Relaxed structures from a DFT study of these cases:
- C in place of one W atom in the top plane of the W(110) surface
- C in place of one W atom 2.2 Å below the W(110) surface
- C in place of one W atom 4.4 Å below the W(110) surface

They can include metastable forms, forms that only their symmetry keeps from distorting, and reference structures, such as a clean host or a free molecule. Many lattices were held, and may come from another functional. Learned potentials proposed many of the starting structures, and made any amorphous part.

A slab (1 C and 47 W atoms), relaxed in rev-vdW-DF2 with the first 16 atoms held:
48
Lattice="7.7703 0 0 -2.5901 7.3259 0 0 0 24.7" pbc="T T F"
W 0 0 5.5
W 2.59 0.916 5.5
W 5.18 1.831 5.5
W 0 2.747 5.5
W 2.59 3.663 5.5
W 5.18 4.579 5.5
W 0 5.494 5.5
W 2.59 6.41 5.5
W 3.885 0 7.743
W 6.475 0.916 7.743
W 1.295 1.831 7.743
W 3.885 2.747 7.743
W -1.295 3.663 7.743
W 1.295 4.579 7.743
W 3.885 5.494 7.743
W -1.295 6.41 7.743
W 0 0 9.99
W 2.588 0.916 9.986
W 5.18 1.832 9.987
W -0.003 2.746 9.992
W 2.591 3.663 9.988
W 5.179 4.581 9.986
W -0.001 5.496 9.994
W 2.59 6.413 9.992
W 6.484 0.91 12.248
W 1.296 1.837 12.219
W 3.888 2.745 12.219
W -1.292 3.66 12.227
W 1.285 4.586 12.232
W 3.881 5.492 12.219
W -1.301 6.414 12.229
W 1.299 7.324 12.227
W 2.624 3.639 14.44
W 7.758 0.009 14.484
W 2.567 0.897 14.462
W 5.186 1.827 14.493
W 0.013 2.762 14.5
W 5.19 4.607 14.462
W -0.022 5.51 14.494
W 2.581 6.393 14.5
W 6.423 0.952 16.602
W 1.284 1.804 16.612
W 3.918 2.724 16.633
W -1.24 3.822 16.603
W 1.484 4.445 16.644
W 3.908 5.514 16.612
W 1.163 7.221 16.603
C -0.229 5.657 16.899

A slab (1 C and 47 W atoms), relaxed in rev-vdW-DF2 with the first 16 atoms held:
48
Lattice="7.7703 0 0 -2.5901 7.3259 0 0 0 24.7" pbc="T T F"
W 0 0 5.5
W 2.59 0.916 5.5
W 5.18 1.831 5.5
W 0 2.747 5.5
W 2.59 3.663 5.5
W 5.18 4.579 5.5
W 0 5.494 5.5
W 2.59 6.41 5.5
W 3.885 0 7.743
W 6.475 0.916 7.743
W 1.295 1.831 7.743
W 3.885 2.747 7.743
W -1.295 3.663 7.743
W 1.295 4.579 7.743
W 3.885 5.494 7.743
W -1.295 6.41 7.743
W 0.002 0.002 9.99
W 2.586 0.91 9.99
W 5.182 1.83 9.99
W 0.005 2.745 9.986
W 2.588 3.664 9.99
W 5.182 4.581 9.983
W 0.001 5.497 9.99
W 2.586 6.414 9.986
W 3.882 0 12.242
W 6.49 0.912 12.236
W 1.296 1.829 12.242
W 3.876 2.734 12.201
W -1.28 3.657 12.207
W 1.286 4.592 12.236
W 3.874 5.507 12.207
W -1.296 6.409 12.245
W 5.117 4.489 14.328
W 2.608 0.941 14.503
W 5.212 1.824 14.47
W 0.004 2.773 14.496
W 2.572 3.69 14.47
W 2.613 6.423 14.497
W -0.052 5.549 14.58
W -2.521 7.295 14.58
C -1.785 5.717 15.924
W 3.982 0.008 16.626
W 6.454 1.005 16.637
W 1.271 1.925 16.626
W 3.913 2.786 16.622
W -1.295 3.78 16.611
W 1.386 4.588 16.638
W 3.996 5.533 16.611

A slab (1 C and 47 W atoms), relaxed in rev-vdW-DF2 with the first 16 atoms held:
48
Lattice="7.7703 0 0 -2.5901 7.3259 0 0 0 24.7" pbc="T T F"
W 0 0 5.5
W 2.59 0.916 5.5
W 5.18 1.831 5.5
W 0 2.747 5.5
W 2.59 3.663 5.5
W 5.18 4.579 5.5
W 0 5.494 5.5
W 2.59 6.41 5.5
W 3.885 0 7.743
W 6.475 0.916 7.743
W 1.295 1.831 7.743
W 3.885 2.747 7.743
W -1.295 3.663 7.743
W 1.295 4.579 7.743
W 3.885 5.494 7.743
W -1.295 6.41 7.743
W 0.003 0.005 9.986
W 2.591 0.918 9.99
W 5.18 1.829 9.982
W -0.004 2.751 9.994
W 2.588 3.662 9.982
W 5.181 4.58 9.99
W 0.004 5.499 9.986
W 2.595 6.408 9.994
W 3.882 0.007 12.221
W 6.475 0.916 12.214
W 1.302 1.83 12.221
W 3.896 2.762 12.21
W 6.463 3.666 12.223
W 1.295 4.578 12.214
W 3.892 5.484 12.223
W -1.308 6.391 12.237
W 0.005 2.739 14.426
W 2.58 6.412 14.426
W 2.581 0.903 14.471
W 5.15 1.904 14.491
W 2.669 3.658 14.491
W -0.018 5.467 14.452
W 5.16 7.3 14.452
C 4.579 3.729 15.436
W 6.383 3.658 16.465
W 3.911 5.405 16.465
W 6.429 0.913 16.622
W 1.227 1.819 16.622
W 1.308 4.534 16.622
W -1.312 6.386 16.586
W 1.306 7.257 16.622
W 3.717 2.51 16.947

A slab (1 C and 47 W atoms), relaxed in rev-vdW-DF2 with the first 16 atoms held:
48
Lattice="7.7703 0 0 -2.5901 7.3259 0 0 0 24.7" pbc="T T F"
W 0 0 5.5
W 2.59 0.916 5.5
W 5.18 1.831 5.5
W 0 2.747 5.5
W 2.59 3.663 5.5
W 5.18 4.579 5.5
W 0 5.494 5.5
W 2.59 6.41 5.5
W 3.885 0 7.743
W 6.475 0.916 7.743
W 1.295 1.831 7.743
W 3.885 2.747 7.743
W -1.295 3.663 7.743
W 1.295 4.579 7.743
W 3.885 5.494 7.743
W -1.295 6.41 7.743
W 2.579 0.924 9.981
W 5.179 1.83 9.978
W -0.009 2.753 9.994
W 2.589 3.676 9.997
W 5.18 4.579 9.989
W 0.001 5.497 9.978
W 2.592 6.409 9.988
W 5.168 7.322 9.997
W 3.869 0.011 12.188
W 6.471 0.912 12.22
W 1.292 1.833 12.227
W 3.902 2.735 12.204
W 6.47 3.666 12.222
W 1.296 4.584 12.22
W -1.279 6.398 12.204
W 3.923 5.468 12.333
C 4.132 5.319 14.431
W 2.549 0.944 14.453
W 5.175 1.885 14.464
W -0.019 2.76 14.451
W 2.674 3.714 14.459
W -0.053 5.481 14.464
W 2.372 6.564 14.453
W 5.159 7.228 14.46
W 3.993 5.417 16.453
W 6.497 0.896 16.6
W 1.302 1.826 16.599
W 3.934 2.703 16.621
W -1.244 3.626 16.607
W 1.32 4.563 16.6
W -1.237 6.378 16.621
W 1.297 7.323 16.676

A slab (1 C and 47 W atoms), relaxed in rev-vdW-DF2 with the first 16 atoms held:
48
Lattice="7.7703 0 0 -2.5901 7.3259 0 0 0 24.7" pbc="T T F"
W 0 0 5.5
W 2.59 0.916 5.5
W 5.18 1.831 5.5
W 0 2.747 5.5
W 2.59 3.663 5.5
W 5.18 4.579 5.5
W 0 5.494 5.5
W 2.59 6.41 5.5
W 3.885 0 7.743
W 6.475 0.916 7.743
W 1.295 1.831 7.743
W 3.885 2.747 7.743
W -1.295 3.663 7.743
W 1.295 4.579 7.743
W 3.885 5.494 7.743
W -1.295 6.41 7.743
W 5.157 1.848 9.95
W 2.601 0.904 9.969
W -0.004 2.746 9.987
W 2.584 3.667 10.001
W 5.194 4.572 9.969
W 0 5.494 9.992
W 2.59 6.414 9.987
W -2.574 7.314 10.077
W 6.261 1.067 12.192
W 1.258 1.702 12.208
W 3.851 2.771 12.205
W -1.296 3.715 12.207
W 1.287 4.584 12.203
W 3.995 5.571 12.208
C -2.344 7.152 12.199
W 1.245 7.308 12.207
W -2.565 7.307 14.343
W -0.008 2.738 14.429
W 2.587 3.664 14.425
W 0.003 5.491 14.43
W 2.595 6.419 14.429
W 2.61 0.902 14.459
W 5.158 1.847 14.481
W 5.199 4.563 14.459
W 3.885 0.002 16.621
W 6.487 0.906 16.597
W 1.27 1.823 16.584
W 3.861 2.762 16.611
W 6.472 3.661 16.62
W 1.26 4.602 16.582
W 3.884 5.519 16.584
W -1.295 6.409 16.586

A slab (1 C and 47 W atoms), relaxed in rev-vdW-DF2 with the first 16 atoms held:
48
Lattice="7.7703 0 0 -2.5901 7.3259 0 0 0 24.7" pbc="T T F"
W 0 0 5.5
W 2.59 0.916 5.5
W 5.18 1.831 5.5
W 0 2.747 5.5
W 2.59 3.663 5.5
W 5.18 4.579 5.5
W 0 5.494 5.5
W 2.59 6.41 5.5
W 3.885 0 7.743
W 6.475 0.916 7.743
W 1.295 1.831 7.743
W 3.885 2.747 7.743
W -1.295 3.663 7.743
W 1.295 4.579 7.743
W 3.885 5.494 7.743
W -1.295 6.41 7.743
W 5.102 4.467 9.837
W 2.616 0.952 10.006
W 5.211 1.816 9.988
W 0.008 2.774 10.002
W 2.565 3.687 9.988
W 2.612 6.427 10.002
W -0.051 5.549 10.084
W -2.522 7.296 10.084
C -1.783 5.719 11.33
W 3.915 0.033 12.224
W 6.501 0.999 12.238
W 1.317 1.871 12.225
W 3.922 2.798 12.214
W -1.277 3.827 12.208
W 1.365 4.631 12.238
W 4.034 5.566 12.208
W 0.044 0.068 14.449
W 2.627 0.968 14.438
W 0.05 5.559 14.449
W 5.224 1.91 14.462
W 0.048 2.821 14.457
W 2.649 3.73 14.462
W 5.232 4.652 14.493
W 2.645 6.48 14.457
W 3.941 0.072 16.619
W 6.558 0.965 16.611
W 1.346 1.907 16.619
W 3.934 2.815 16.62
W -1.242 3.724 16.634
W 1.316 4.671 16.611
W 3.927 5.564 16.633
W -1.242 6.484 16.603
